Relaxed surfaces of Hf6CN2 (P-31m)

Miller indices refer to the conventional cell with roughly a = 5.6 Å, c = 5.2 Å. A slab's termination, or an adsorbate's site, needn't be the most stable one. Unless it was free, the lattice is the bulk crystal's, which may come from another functional.

A (0001) slab with Hf12N4 beyond the crystal's formula (C4Hf36N12), relaxed in r2SCAN:
52
Lattice="5.6108 0 0 0 9.7182 0 0 0 27.9707" pbc="T T F"
Hf 3.64 0 7.57
Hf 0.965 1.651 7.584
Hf 3.742 3.189 7.559
Hf 0.912 4.859 7.559
Hf 3.742 6.529 7.559
Hf 0.965 8.067 7.584
C 2.804 4.859 8.73
N 2.802 1.652 8.837
N 5.605 3.27 8.802
N 5.605 6.448 8.802
N 2.802 8.066 8.837
Hf 1.924 0 10.079
Hf 4.658 1.651 10.086
Hf 1.861 3.232 10.053
Hf 4.661 4.859 10.06
Hf 1.861 6.486 10.053
Hf 4.658 8.068 10.086
Hf 3.737 0 12.714
Hf 0.941 1.624 12.713
Hf 3.744 3.227 12.709
Hf 0.923 4.859 12.712
Hf 3.744 6.491 12.709
Hf 0.941 8.094 12.713
C 0 0 13.985
N 2.805 1.615 13.985
N 0 3.235 13.985
C 2.805 4.859 13.985
N 0 6.484 13.985
N 2.805 8.103 13.985
Hf 1.874 0 15.257
Hf 4.67 1.624 15.258
Hf 1.867 3.227 15.261
Hf 4.688 4.859 15.259
Hf 1.867 6.491 15.261
Hf 4.67 8.094 15.258
Hf 3.687 0 17.892
Hf 0.953 1.651 17.884
Hf 3.75 3.232 17.917
Hf 0.95 4.859 17.911
Hf 3.75 6.486 17.917
Hf 0.953 8.068 17.884
N 2.809 1.652 19.133
N 2.809 8.066 19.133
N 0.006 3.27 19.169
C 2.807 4.859 19.24
N 0.006 6.448 19.169
Hf 1.971 0 20.4
Hf 4.646 1.651 20.387
Hf 1.869 3.189 20.412
Hf 4.699 4.859 20.412
Hf 1.869 6.529 20.412
Hf 4.646 8.067 20.387

A (0001) slab with CHf6 beyond the crystal's formula (C6Hf36N10), relaxed in r2SCAN:
52
Lattice="5.6108 0 0 0 9.7182 0 0 0 27.9707" pbc="T T F"
Hf 0.823 1.617 7.531
Hf 3.769 3.274 7.536
Hf 3.73 6.481 7.546
Hf 3.758 9.681 7.537
Hf 0.92 4.833 7.556
Hf 0.926 8.126 7.553
N 5.6 3.271 8.812
C 2.796 4.879 8.761
N 5.598 6.478 8.766
N 2.794 8.068 8.785
C 5.595 9.689 8.798
Hf 4.667 4.852 10.045
Hf 1.845 6.482 10.05
Hf 4.655 8.094 10.044
Hf 4.72 1.628 10.078
Hf 1.845 3.258 10.079
Hf 1.853 9.692 10.078
Hf 3.739 0.003 12.716
Hf 0.945 1.628 12.724
Hf 3.748 3.232 12.722
Hf 0.926 4.855 12.71
Hf 3.734 6.48 12.704
Hf 0.936 8.099 12.702
C 0 0 13.985
N 2.806 1.619 13.989
N 0.003 3.238 14.004
C 2.805 4.859 13.985
N 5.608 6.48 13.967
N 2.804 8.099 13.982
Hf 1.863 6.486 15.249
Hf 4.666 8.09 15.247
Hf 4.675 1.619 15.269
Hf 1.876 3.239 15.267
Hf 4.685 4.864 15.261
Hf 1.872 9.715 15.255
Hf 3.758 0.026 17.893
Hf 0.955 1.625 17.927
Hf 3.765 3.236 17.921
Hf 0.943 4.867 17.926
Hf 3.766 6.46 17.892
Hf 0.891 8.091 17.893
C 0.016 0.029 19.172
N 2.817 1.65 19.185
N 0.013 3.24 19.205
C 2.815 4.839 19.21
N 0.011 6.447 19.159
Hf 1.852 0.037 20.434
Hf 4.685 1.592 20.418
Hf 1.881 3.237 20.425
Hf 4.691 4.885 20.415
Hf 1.842 6.445 20.435
Hf 4.788 8.101 20.44
